Relaxed point defects in Sr2GeO4 (Pna21)

Each is one defect in a periodic cell, named by the atoms that it adds and removes. Nearby atoms may have rearranged, and its site needn't be the most stable one. Unless it was free, the lattice is the bulk crystal's, which may come from another functional.

Cr in place of one Ge atom (CrGe15O64Sr32, charge -3, atomic moments summing to 2.7 μB), loosely relaxed in r2SCAN:
112
Lattice="0 5.8771 -9.9356 0 -5.8771 -9.9356 -14.3065 0 0" pbc="T T T"
O -6.675 0.083 -17.722
Sr -8.992 1.299 -17.181
O -0.125 -0.331 -17.059
Sr -1.81 1.612 -17.143
O -3.592 -0.101 -16.327
Sr -12.556 1.24 -16.274
Sr -5.384 1.694 -16.18
O -10.163 -0.293 -15.782
Ge -11.235 -1.723 -15.174
Ge -3.87 -1.351 -15.101
Sr -8.055 -1.734 -15.008
O -7.767 1.53 -14.889
O -0.614 1.613 -14.94
O -5.554 -1.794 -14.788
Sr -0.483 -0.993 -14.614
O -12.405 2.811 -14.253
O -12.598 0.156 -13.93
O -5.145 0.994 -13.72
O -10.217 -1.924 -13.576
O -2.939 -1.003 -13.616
Sr -10.297 1.044 -13.62
O -9.981 3.634 -13.508
Ge -6.857 1.255 -13.377
Cr -13.764 1.609 -13.443
Sr -2.665 1.63 -13.416
O -0.516 -2.801 -12.609
O -7.575 -0.197 -12.633
O -0.489 0.349 -12.411
O -0.244 3.085 -12.399
O -7.139 -3.253 -12.262
Sr -5.348 -1.403 -12.251
O -7.073 2.631 -12.29
Sr -5.279 4.445 -12.218
Sr -12.48 -1.537 -12.14
Sr -12.419 4.391 -12.132
O -3.583 -3.037 -11.316
Sr -8.954 -1.783 -11.319
O -10.741 0.071 -11.279
O -3.482 2.857 -11.293
Sr -8.891 4.088 -11.319
Sr -1.81 -1.214 -11.213
Sr -1.687 4.682 -11.249
O -11.382 -3.082 -10.57
O -4.228 0.133 -10.643
O -11.462 2.764 -10.58
Sr -13.876 1.528 -10.23
Ge -10.491 -4.574 -10.11
Ge -3.356 -4.275 -10.07
Sr -13.631 -4.523 -9.972
Sr -6.509 -4.316 -9.963
Ge -10.556 1.316 -10.043
Sr -6.552 1.565 -9.967
Ge -3.388 1.603 -10.047
O -6.476 -1.784 -9.922
O -13.719 -1.066 -9.898
O -6.5 4.125 -9.938
O -8.925 1.922 -9.754
O -13.647 4.735 -9.789
O -1.72 -4.833 -9.737
O -8.882 -3.967 -9.73
O -1.813 0.962 -9.585
O -9.066 -1.001 -8.891
O -9.084 4.902 -8.889
O -1.938 -1.983 -8.754
O -1.941 3.898 -8.82
O -11.403 -5.102 -8.662
O -4.263 -3.827 -8.592
O -4.349 2.065 -8.613
Sr -11.366 -1.659 -8.462
Ge -7.416 -1.417 -8.451
Sr -4.248 -1.27 -8.504
O -11.353 0.861 -8.512
Ge -7.432 4.485 -8.457
Sr -4.242 4.586 -8.525
Ge -0.264 -1.562 -8.407
Sr -11.31 4.131 -8.389
Ge -0.288 4.283 -8.344
O -13.771 -3.083 -7.891
O -6.642 0.061 -7.802
O -13.864 2.739 -7.823
O -7.237 3.123 -7.358
O -7.198 -2.739 -7.307
Sr -8.952 1.165 -7.239
Sr -1.799 1.532 -7.151
O -0.019 -0.384 -7.12
O -10.743 -2.93 -6.403
O -3.6 -0.083 -6.358
Sr -12.575 1.288 -6.318
Sr -5.437 1.703 -6.281
O -10.401 2.746 -6.176
O -3.179 2.984 -5.752
O -3.082 -2.871 -5.701
O -9.883 -0.483 -5.68
Ge -3.763 -1.341 -5.118
Ge -11.032 -1.807 -5.001
Sr -7.858 -1.753 -4.921
O -0.646 1.285 -4.906
O -7.759 1.588 -4.931
O -5.433 -1.807 -4.777
Sr -0.305 -1.516 -4.808
O -12.267 -0.518 -4.61
O -5.155 1.041 -3.801
Sr -10.201 1.218 -3.825
O -12.423 2.207 -3.776
O -2.816 -0.931 -3.646
Sr -2.876 1.709 -3.588
Ge -6.858 1.279 -3.43
Ge -14.042 1.651 -3.425
O -7.497 -0.22 -2.717
O -14.215 0.294 -2.314
O -10.615 0.137 -1.499
O -4.196 0.121 -0.692

Cr in place of one Ge atom (CrGe15O64Sr32, charge -1, atomic moments summing to 2.6 μB), loosely relaxed in r2SCAN:
112
Lattice="0 5.8771 -9.9356 0 -5.8771 -9.9356 -14.3065 0 0" pbc="T T T"
O -11.408 0.798 -18.514
O -6.642 0.09 -17.689
O -0.069 -0.245 -17.211
Sr -8.947 1.261 -17.171
O -3.585 -0.003 -16.295
Sr -12.512 1.186 -16.258
Sr -5.416 1.772 -16.215
O -9.923 -0.34 -15.597
Ge -10.906 -1.72 -15.014
Ge -3.756 -1.244 -15.044
Sr -7.786 -1.684 -14.869
Sr -0.577 -1.282 -14.877
O -0.609 1.299 -14.868
O -7.73 1.641 -14.876
O -5.365 -1.891 -14.724
O -12.458 -0.938 -14.673
O -12.35 2.233 -13.914
O -5.144 0.984 -13.784
Sr -10.06 1.31 -13.655
O -2.849 -0.795 -13.556
O -10.02 -2.227 -13.539
Sr -2.88 1.762 -13.49
Ge -6.826 1.309 -13.377
Ge -13.972 1.713 -13.411
O -0.432 -2.726 -12.7
O -7.537 -0.188 -12.707
O -0.478 3.135 -12.697
O -7.061 -3.217 -12.297
O -14.107 0.362 -12.284
Sr -12.429 -1.583 -12.159
Sr -5.297 -1.348 -12.205
O -7.051 2.62 -12.225
Sr -5.353 4.517 -12.214
Sr -12.507 4.36 -12.143
O -10.639 0.092 -11.436
O -3.503 -2.955 -11.324
Sr -8.895 -1.77 -11.295
Sr -1.7 -1.147 -11.263
O -3.55 2.922 -11.309
Sr -8.902 4.106 -11.289
Sr -1.76 4.73 -11.241
O -4.238 0.208 -10.619
O -11.448 2.732 -10.619
O -11.413 -3.099 -10.523
Ge -10.517 -4.577 -10.059
Ge -3.352 -4.203 -10.074
Ge -10.521 1.275 -10.125
Ge -3.367 1.674 -10.067
Sr -13.652 -4.519 -9.907
Sr -6.512 -4.261 -9.939
O -6.489 -1.696 -9.937
O -13.701 -1.226 -9.918
Sr -13.646 1.33 -9.912
Sr -6.531 1.607 -9.932
O -6.503 4.154 -9.9
O -13.685 4.657 -9.886
O -1.744 1.06 -9.752
O -1.747 -4.83 -9.707
O -8.892 -3.977 -9.747
O -8.926 1.919 -9.737
O -9.077 -0.959 -8.864
O -1.944 -1.973 -8.811
O -1.965 3.923 -8.811
O -9.099 4.907 -8.836
O -4.268 -3.761 -8.598
O -11.412 0.795 -8.638
O -4.261 2.106 -8.571
Ge -7.418 -1.36 -8.451
Sr -4.228 -1.217 -8.522
Sr -11.378 4.133 -8.512
Sr -4.26 4.676 -8.524
Ge -0.273 -1.585 -8.415
Ge -0.296 4.293 -8.4
Ge -7.441 4.508 -8.421
Sr -11.267 -1.74 -8.291
O -13.816 -3.044 -7.708
O -6.688 0.113 -7.75
O -13.856 2.818 -7.718
O -7.205 -2.727 -7.366
O -0.09 -0.241 -7.292
O -7.251 3.164 -7.295
Sr -1.826 -4.249 -7.214
Sr -9.038 1.272 -7.236
Sr -1.828 1.63 -7.226
O -10.792 2.926 -6.35
O -3.597 -0.015 -6.343
Sr -12.544 1.123 -6.268
Sr -5.44 1.732 -6.298
O -10.553 -3.105 -6.23
O -10.3 -0.293 -5.79
O -2.998 -2.736 -5.671
O -2.86 3.184 -5.656
Sr -8.016 -1.694 -5.061
Ge -3.856 -1.262 -5.104
Cr -11.191 -1.784 -4.99
Sr -0.685 -1.246 -4.962
O -7.814 1.594 -4.952
O -0.682 1.3 -4.898
O -5.492 -1.847 -4.812
O -12.695 -0.805 -4.622
O -5.194 0.973 -3.868
O -12.364 2.072 -3.85
Sr -10.136 1.043 -3.665
O -9.964 -2.091 -3.571
O -2.934 -0.848 -3.614
Sr -2.916 1.734 -3.573
Ge -6.877 1.292 -3.458
Ge -14.019 1.65 -3.438
O -7.599 -0.169 -2.744
O -14.274 0.361 -2.263
O -10.721 0.07 -1.38
O -4.23 0.215 -0.709
